Relaxed structures from a DFT study of interstitial C next to interstitial N in SiC (P63mc); 4H polytype, on the C site with 4 Si at 1.89 Å

They can include metastable forms, forms that only their symmetry keeps from distorting, and reference structures, such as a clean host or a free molecule. Many lattices were held, and may come from another functional. Learned potentials proposed many of the starting structures, and made any amorphous part.

A supercell with the defect (81 C, 1 N and 80 Si atoms, charge -1), relaxed in r2SCAN:
162
Lattice="-6.1558 10.6622 0 7.6948 -2.6655 -10.0772 -12.3116 -5.3311 0" pbc="T T T"
Si -7.693 -2.677 -10.066
Si -9.229 -0.004 -10.07
Si -6.17 -0.014 -10.065
Si 3.076 -0.007 -10.07
Si 6.147 -0.004 -10.066
Si -7.721 2.659 -10.064
Si 1.546 2.666 -10.071
Si 1.532 7.992 -10.074
Si -0.066 -5.315 -10.027
Si 1.506 -2.629 -10.033
Si -4.677 2.633 -9.998
C -6.153 -5.331 -8.177
C -3.077 -5.348 -8.212
C -7.686 -2.673 -8.174
C -4.604 -2.667 -8.193
C 4.622 -2.667 -8.19
C -1.505 -2.649 -8.234
C 1.546 -2.64 -8.163
C -9.232 -0.004 -8.18
C -6.165 -0.008 -8.182
C -3.07 0.006 -8.195
C 0.006 0.012 -8.191
C 3.083 0.001 -8.18
C -7.706 2.649 -8.187
C -10.774 2.664 -8.19
C -1.537 2.672 -8.193
C 1.547 2.666 -8.182
C -6.17 5.328 -8.169
C -3.085 5.342 -8.222
C 0.004 5.336 -8.189
C -4.646 2.651 -8.14
Si -3.025 -3.56 -7.628
Si 0.013 -3.552 -7.562
Si -4.611 -0.879 -7.571
Si -1.53 -0.885 -7.569
Si -3.076 1.78 -7.554
Si 0 1.785 -7.558
Si -7.691 4.427 -7.554
Si -4.618 4.447 -7.558
Si 1.539 4.443 -7.555
Si -1.547 4.453 -7.575
Si -3.074 7.107 -7.562
Si 0.003 7.111 -7.553
Si -4.613 -6.222 -7.545
Si -6.144 -3.558 -7.534
Si -7.696 -0.897 -7.545
Si 1.541 -0.876 -7.542
Si 4.623 -0.888 -7.538
Si -9.241 1.775 -7.549
Si -6.176 1.763 -7.528
Si 3.084 1.775 -7.546
C -2.95 -3.548 -5.808
C -9.226 -3.552 -5.652
C -10.769 -0.885 -5.66
C -7.696 -0.89 -5.65
C -4.603 -0.87 -5.692
C -1.519 -0.886 -5.673
C 1.545 -0.884 -5.654
C -12.301 1.782 -5.657
C -9.232 1.78 -5.654
C -3.065 1.775 -5.664
C 0.005 1.781 -5.665
C -10.762 4.434 -5.661
C -7.667 4.427 -5.707
C -4.595 4.433 -5.665
C -1.529 4.445 -5.673
C -6.107 7.098 -5.676
C -3.056 7.105 -5.666
C -7.677 -6.207 -5.644
C -6.117 -3.535 -5.619
C -6.157 1.759 -5.643
Si -4.476 -2.68 -5.188
Si -1.474 -2.674 -5.073
Si -6.142 5.315 -5.052
Si -9.23 -5.33 -5.031
Si -6.105 -5.31 -4.967
Si -10.774 -2.661 -5.037
Si -7.688 -2.658 -5.009
Si -12.307 0.008 -5.04
Si -9.233 0.009 -5.032
Si -6.148 -0.02 -5.033
Si -3.063 -0.004 -5.048
Si 0.006 0.005 -5.038
Si -13.837 2.672 -5.035
Si -10.764 2.684 -5.033
Si -7.689 2.684 -5.045
Si -4.61 2.654 -5.039
Si -1.535 2.67 -5.044
Si -3.064 5.326 -5.041
Si -9.235 5.382 -5.043
Si -4.586 7.992 -5.04
C -10.044 6.267 -3.484
C -4.025 -2.843 -3.427
C -10.829 -2.657 -3.151
C -3.056 0.001 -3.157
C -0.013 0.005 -3.151
C -7.679 2.676 -3.156
C -1.545 2.669 -3.153
C -8.901 5.291 -3.23
C -6.041 5.309 -3.155
C -3.045 5.306 -3.15
C -7.509 7.987 -3.177
C -4.556 7.984 -3.151
C -9.322 -5.337 -3.146
C -7.841 -2.648 -3.126
C -12.304 0.012 -3.15
C -9.252 0.027 -3.143
C -6.178 -0.003 -3.141
C -13.86 2.628 -3.145
C -4.607 2.631 -3.147
C -10.778 2.72 -3.138
C -12.576 5.245 -3.087
N -5.186 -2.749 -2.566
Si -2.85 -1.769 -2.556
Si -10.82 -4.434 -2.519
Si -7.851 -4.439 -2.486
Si -12.338 -1.765 -2.519
Si -9.328 -1.754 -2.514
Si -13.848 0.87 -2.518
Si -10.778 0.927 -2.519
Si -7.703 0.924 -2.525
Si -4.613 0.852 -2.508
Si -1.539 0.898 -2.52
Si -15.375 3.548 -2.517
Si -12.368 3.523 -2.487
Si -6.129 3.546 -2.522
Si -3.08 3.537 -2.518
Si -9.193 3.599 -2.534
Si -7.532 6.217 -2.522
Si -4.555 6.208 -2.52
Si -6.066 8.889 -2.524
Si -6.428 -1.68 -2.383
Si -11.283 6.224 -2.287
C -9.227 8.869 -0.663
C -10.791 -4.444 -0.628
C -12.332 -1.776 -0.626
C -9.283 -1.764 -0.623
C -13.857 0.879 -0.621
C -10.782 0.9 -0.627
C -7.703 0.92 -0.635
C -4.626 0.875 -0.614
C -1.546 0.886 -0.623
C -12.335 3.538 -0.595
C -3.084 3.545 -0.619
C -15.389 3.552 -0.622
C -9.239 3.562 -0.63
C -6.15 3.555 -0.623
C -13.889 6.233 -0.59
C -7.681 6.226 -0.622
C -4.604 6.217 -0.618
C -6.141 8.885 -0.625
C -6.286 -1.71 -0.517
C -10.846 6.161 -0.51
Si -10.831 8.014 -0.079
Si -10.8 -2.671 -0.004
Si -12.317 0.001 0
Si -9.234 0.019 -0.022
Si -3.083 -0.015 -0.005
Si -10.774 2.673 -0.001
Si -7.702 2.684 -0.005
Si -9.243 5.331 -0.012
Si -7.69 7.994 -0.002
